Relaxed structures: TiRu2Ge

Films of TiRu2Ge with (110) faces were cut to different thicknesses. Each has the bulk's composition, and bare surfaces. The in-plane lattice was held at the bulk's, and all atoms relaxed.

TiRu2Ge (Fm-3m), relaxed in r2SCAN+SOC:
{"group": "Fm-3m", "cell": {"a": 6.039}, "sites": [["Ge", "4b", 0, 0, 0.5], ["Ru", "8c", 0.25, 0.25, 0.25], ["Ti", "4a", 0, 0, 0]]}

The (110) surface of TiRu2Ge (Fm-3m), 4.3 Å film, relaxed in r2SCAN:
8
Lattice="4.2703 0 0 0 6.0391 0 0 0 15.1258" pbc="T T F"
Ge 2.135 0 6.427
Ti 2.135 3.02 6.524
Ru 0 1.424 6.613
Ru 0 4.615 6.613
Ru 2.135 1.595 8.513
Ru 2.135 4.444 8.513
Ti 0 0 8.602
Ge 0 3.02 8.699

The (110) surface of TiRu2Ge (Fm-3m), 4.3 Å film, relaxed in PBEsol:
8
Lattice="4.2516 0 0 0 6.0126 0 0 0 15.1258" pbc="T T F"
Ge 2.126 0 6.415
Ti 2.126 3.006 6.512
Ru 0 1.413 6.623
Ru 0 4.6 6.623
Ru 2.126 1.593 8.503
Ru 2.126 4.419 8.503
Ti 0 0 8.614
Ge 0 3.006 8.71

The (110) surface of TiRu2Ge (Fm-3m), 4.3 Å film, relaxed in r2SCAN+SOC:
8
Lattice="4.2705 0 0 0 6.0394 0 0 0 15.1258" pbc="T T F"
Ge 2.135 0 6.426
Ti 2.135 3.02 6.521
Ru 0 1.423 6.613
Ru 0 4.616 6.613
Ru 2.135 1.596 8.512
Ru 2.135 4.443 8.512
Ti 0 0 8.604
Ge 0 3.02 8.699

The (110) surface of TiRu2Ge (Fm-3m), 6.4 Å film, relaxed in r2SCAN:
12
Lattice="4.2703 0 0 0 6.0391 0 0 0 17.2517" pbc="T T F"
Ge 2.135 0 6.388
Ti 2.135 3.02 6.515
Ru 0 1.458 6.602
Ru 0 4.581 6.602
Ti 0 0 8.626
Ru 2.135 1.538 8.626
Ge 0 3.02 8.626
Ru 2.135 4.501 8.626
Ru 0 1.458 10.65
Ru 0 4.581 10.65
Ti 2.135 3.02 10.736
Ge 2.135 0 10.864

The (110) surface of TiRu2Ge (Fm-3m), 6.4 Å film, relaxed in PBEsol:
12
Lattice="4.2516 0 0 0 6.0126 0 0 0 17.2517" pbc="T T F"
Ge 2.126 0 6.393
Ti 2.126 3.006 6.515
Ru 0 1.447 6.611
Ru 0 4.566 6.611
Ti 0 0 8.626
Ru 2.126 1.533 8.626
Ge 0 3.006 8.626
Ru 2.126 4.48 8.626
Ru 0 1.447 10.641
Ru 0 4.566 10.641
Ti 2.126 3.006 10.737
Ge 2.126 0 10.859

The (110) surface of TiRu2Ge (Fm-3m), 6.4 Å film, relaxed in r2SCAN+SOC:
12
Lattice="4.2705 0 0 0 6.0394 0 0 0 17.2517" pbc="T T F"
Ge 2.135 0 6.388
Ti 2.135 3.02 6.516
Ru 0 1.457 6.601
Ru 0 4.582 6.601
Ti 0 0 8.626
Ru 2.135 1.538 8.626
Ge 0 3.02 8.626
Ru 2.135 4.501 8.626
Ru 0 1.457 10.651
Ti 2.135 3.02 10.736
Ru 0 4.582 10.651
Ge 2.135 0 10.864

The (110) surface of TiRu2Ge (Fm-3m), 8.5 Å film, relaxed in r2SCAN:
16
Lattice="4.2703 0 0 0 6.0391 0 0 0 19.3775" pbc="T T F"
Ge 2.135 0 6.389
Ti 2.135 3.02 6.507
Ru 0 1.455 6.597
Ru 0 4.584 6.597
Ti 0 0 8.629
Ru 2.135 1.52 8.606
Ge 0 3.02 8.601
Ru 2.135 4.519 8.606
Ti 2.135 3.02 10.749
Ge 2.135 0 10.777
Ru 0 1.5 10.772
Ru 0 4.539 10.772
Ru 2.135 1.564 12.78
Ru 2.135 4.475 12.78
Ti 0 0 12.871
Ge 0 3.02 12.989

The (110) surface of TiRu2Ge (Fm-3m), 8.5 Å film, relaxed in PBEsol:
16
Lattice="4.2516 0 0 0 6.0126 0 0 0 19.3775" pbc="T T F"
Ge 2.126 0 6.395
Ti 2.126 3.006 6.505
Ru 0 1.445 6.615
Ru 0 4.567 6.615
Ti 0 0 8.638
Ru 2.126 1.514 8.607
Ge 0 3.006 8.614
Ru 2.126 4.498 8.607
Ti 2.126 3.006 10.739
Ge 2.126 0 10.763
Ru 0 1.492 10.771
Ru 0 4.521 10.771
Ru 2.126 1.561 12.763
Ru 2.126 4.452 12.763
Ti 0 0 12.872
Ge 0 3.006 12.983

The (110) surface of TiRu2Ge (Fm-3m), 8.5 Å film, relaxed in r2SCAN+SOC:
16
Lattice="4.2705 0 0 0 6.0394 0 0 0 19.3775" pbc="T T F"
Ge 2.135 0 6.389
Ti 2.135 3.02 6.507
Ru 0 1.454 6.597
Ru 0 4.585 6.597
Ti 0 0 8.63
Ru 2.135 1.52 8.606
Ge 0 3.02 8.6
Ru 2.135 4.52 8.606
Ti 2.135 3.02 10.747
Ge 2.135 0 10.777
Ru 0 1.5 10.772
Ru 0 4.539 10.772
Ru 2.135 1.565 12.781
Ru 2.135 4.474 12.781
Ti 0 0 12.87
Ge 0 3.02 12.989

The (110) surface of TiRu2Ge (Fm-3m), 10.6 Å film, relaxed in r2SCAN:
20
Lattice="4.2703 0 0 0 6.0391 0 0 0 21.5033" pbc="T T F"
Ge 2.135 0 6.383
Ti 2.135 3.02 6.498
Ru 0 1.453 6.591
Ru 0 4.586 6.591
Ti 0 0 8.611
Ru 2.135 1.524 8.61
Ge 0 3.02 8.598
Ru 2.135 4.515 8.61
Ge 2.135 0 10.752
Ru 0 1.515 10.752
Ti 2.135 3.02 10.752
Ru 0 4.524 10.752
Ti 0 0 12.892
Ru 2.135 1.524 12.893
Ge 0 3.02 12.905
Ru 2.135 4.515 12.893
Ru 0 1.453 14.912
Ru 0 4.586 14.912
Ti 2.135 3.02 15.005
Ge 2.135 0 15.121

The (110) surface of TiRu2Ge (Fm-3m), 10.6 Å film, relaxed in PBEsol:
20
Lattice="4.2516 0 0 0 6.0126 0 0 0 21.5033" pbc="T T F"
Ge 2.126 0 6.396
Ti 2.126 3.006 6.507
Ru 0 1.443 6.611
Ru 0 4.57 6.611
Ti 0 0 8.62
Ru 2.126 1.518 8.619
Ge 0 3.006 8.612
Ru 2.126 4.495 8.619
Ge 2.126 0 10.752
Ru 0 1.507 10.752
Ti 2.126 3.006 10.752
Ru 0 4.506 10.752
Ti 0 0 12.883
Ru 2.126 1.518 12.885
Ge 0 3.006 12.891
Ru 2.126 4.495 12.885
Ru 0 1.443 14.892
Ru 0 4.57 14.892
Ti 2.126 3.006 14.997
Ge 2.126 0 15.107

The (110) surface of TiRu2Ge (Fm-3m), 10.6 Å film, relaxed in r2SCAN+SOC:
20
Lattice="4.2705 0 0 0 6.0394 0 0 0 21.5033" pbc="T T F"
Ge 2.135 0 6.383
Ti 2.135 3.02 6.499
Ru 0 1.452 6.591
Ru 0 4.587 6.591
Ti 0 0 8.612
Ru 2.135 1.524 8.61
Ge 0 3.02 8.598
Ru 2.135 4.516 8.61
Ge 2.135 0 10.752
Ru 0 1.515 10.752
Ti 2.135 3.02 10.752
Ru 0 4.524 10.752
Ti 0 0 12.891
Ru 2.135 1.524 12.893
Ge 0 3.02 12.906
Ru 2.135 4.516 12.893
Ru 0 1.452 14.913
Ru 0 4.587 14.913
Ti 2.135 3.02 15.004
Ge 2.135 0 15.12
